Relaxed structures from a DFT study of atomic Cl adsorbed on Si-terminated tetragonal MoSi2(112)

They can include metastable forms and reference structures, such as a clean host or a free molecule. Learned potentials proposed many of the starting structures, and made any amorphous part.

A slab (ClMo24Si60), relaxed in rev-vdW-DF2 with the first 48 atoms held:
85
Lattice="12.8556 0 0 -3.222 9.6417 0 0 0 22.5" pbc="T T F"
Si 3.178 3.18 6
Si 9.606 3.18 6
Si -0.039 6.394 6
Si 6.389 6.394 6
Si 3.172 9.608 6
Si 9.6 9.608 6
Si 5.609 2.397 6.673
Si 12.036 2.397 6.673
Si 2.392 5.611 6.673
Si 8.82 5.611 6.673
Si -0.825 8.825 6.673
Si 5.603 8.825 6.673
Mo 1.581 1.583 7.321
Mo 8.009 1.583 7.321
Mo 4.793 4.797 7.321
Mo 11.22 4.797 7.321
Mo 1.576 8.011 7.321
Mo 8.004 8.011 7.321
Si 3.982 0.769 7.968
Si 10.41 0.769 7.968
Si 0.765 3.983 7.968
Si 7.193 3.983 7.968
Si 3.977 7.197 7.968
Si 10.404 7.197 7.968
Si 3.196 3.199 8.641
Si 9.624 3.199 8.641
Si -0.02 6.413 8.641
Si 6.407 6.413 8.641
Si 3.191 9.627 8.641
Si 9.619 9.627 8.641
Mo 5.597 2.385 9.289
Mo 12.024 2.385 9.289
Mo 2.38 5.599 9.289
Mo 8.808 5.599 9.289
Mo -0.836 8.813 9.289
Mo 5.591 8.813 9.289
Si 1.57 1.571 9.937
Si 7.997 1.571 9.937
Si 4.781 4.785 9.937
Si 11.209 4.785 9.937
Si 1.564 7.999 9.937
Si 7.992 7.999 9.937
Si 4 0.787 10.609
Si 10.428 0.787 10.609
Si 0.784 4.001 10.609
Si 7.212 4.001 10.609
Si 3.995 7.215 10.609
Si 10.423 7.215 10.609
Mo 3.191 3.19 11.262
Mo 9.613 3.194 11.26
Mo -0.029 6.403 11.263
Mo 6.4 6.404 11.262
Mo 3.184 9.616 11.261
Mo 9.618 9.614 11.257
Si 5.608 2.404 11.845
Si 12.042 2.403 11.842
Si 2.388 5.617 11.846
Si 8.816 5.62 11.843
Si -0.829 8.834 11.845
Si 5.607 8.83 11.846
Si 1.589 1.569 12.734
Si 8.027 1.561 12.741
Si 4.806 4.783 12.726
Si 11.227 4.782 12.723
Si 1.585 7.996 12.726
Si 8.003 8.006 12.759
Mo 10.447 0.797 13.147
Mo 4.027 0.805 13.166
Mo 0.806 4.019 13.172
Mo 7.235 4.023 13.173
Mo -2.414 7.232 13.168
Mo 4.015 7.234 13.166
Si 6.413 6.378 13.85
Si 3.221 3.14 13.86
Si 9.643 3.137 13.862
Si 0 6.355 13.864
Si 3.224 9.558 13.859
Si 9.635 9.579 13.859
Si -0.663 2.316 14.305
Si 5.851 2.274 14.309
Si 2.632 5.506 14.311
Si 9.019 5.519 14.312
Si -0.604 8.72 14.311
Si 5.818 8.735 14.449
Cl 5.776 8.791 16.555

A slab (ClMo24Si60), relaxed in rev-vdW-DF2 with the first 48 atoms held:
85
Lattice="12.8556 0 0 -3.222 9.6417 0 0 0 22.5" pbc="T T F"
Si 3.178 3.18 6
Si 9.606 3.18 6
Si -0.039 6.394 6
Si 6.389 6.394 6
Si 3.172 9.608 6
Si 9.6 9.608 6
Si 5.609 2.397 6.673
Si 12.036 2.397 6.673
Si 2.392 5.611 6.673
Si 8.82 5.611 6.673
Si -0.825 8.825 6.673
Si 5.603 8.825 6.673
Mo 1.581 1.583 7.321
Mo 8.009 1.583 7.321
Mo 4.793 4.797 7.321
Mo 11.22 4.797 7.321
Mo 1.576 8.011 7.321
Mo 8.004 8.011 7.321
Si 3.982 0.769 7.968
Si 10.41 0.769 7.968
Si 0.765 3.983 7.968
Si 7.193 3.983 7.968
Si 3.977 7.197 7.968
Si 10.404 7.197 7.968
Si 3.196 3.199 8.641
Si 9.624 3.199 8.641
Si -0.02 6.413 8.641
Si 6.407 6.413 8.641
Si 3.191 9.627 8.641
Si 9.619 9.627 8.641
Mo 5.597 2.385 9.289
Mo 12.024 2.385 9.289
Mo 2.38 5.599 9.289
Mo 8.808 5.599 9.289
Mo -0.836 8.813 9.289
Mo 5.591 8.813 9.289
Si 1.57 1.571 9.937
Si 7.997 1.571 9.937
Si 4.781 4.785 9.937
Si 11.209 4.785 9.937
Si 1.564 7.999 9.937
Si 7.992 7.999 9.937
Si 4 0.787 10.609
Si 10.428 0.787 10.609
Si 0.784 4.001 10.609
Si 7.212 4.001 10.609
Si 3.995 7.215 10.609
Si 10.423 7.215 10.609
Mo 3.187 3.187 11.259
Mo 9.616 3.189 11.263
Mo -0.029 6.403 11.263
Mo 6.401 6.398 11.26
Mo 3.184 9.615 11.263
Mo 9.612 9.614 11.26
Si 5.59 2.395 11.847
Si 12.037 2.401 11.846
Si 2.357 5.629 11.831
Si 8.819 5.621 11.845
Si -0.823 8.835 11.845
Si 5.607 8.828 11.845
Si 4.86 4.773 12.641
Si 1.614 1.583 12.694
Si 8.015 1.566 12.732
Si 11.236 4.779 12.719
Si 1.601 7.988 12.746
Si 8.02 7.998 12.747
Mo 4.029 0.809 13.166
Mo 10.45 0.8 13.165
Mo 0.794 4.008 13.168
Mo 7.238 4.017 13.17
Mo -2.404 7.233 13.166
Mo 4.03 7.227 13.159
Si 9.65 3.127 13.862
Si 0.018 6.315 13.88
Si 6.438 6.359 13.858
Si -3.191 9.569 13.858
Si 3.216 9.577 13.865
Si 2.874 5.249 14.166
Si -0.58 2.264 14.308
Si 5.758 2.339 14.297
Si 3.027 2.886 14.327
Si 9.068 5.488 14.308
Si -0.537 8.661 14.302
Si 5.793 8.735 14.311
Cl 2.67 2.557 16.414
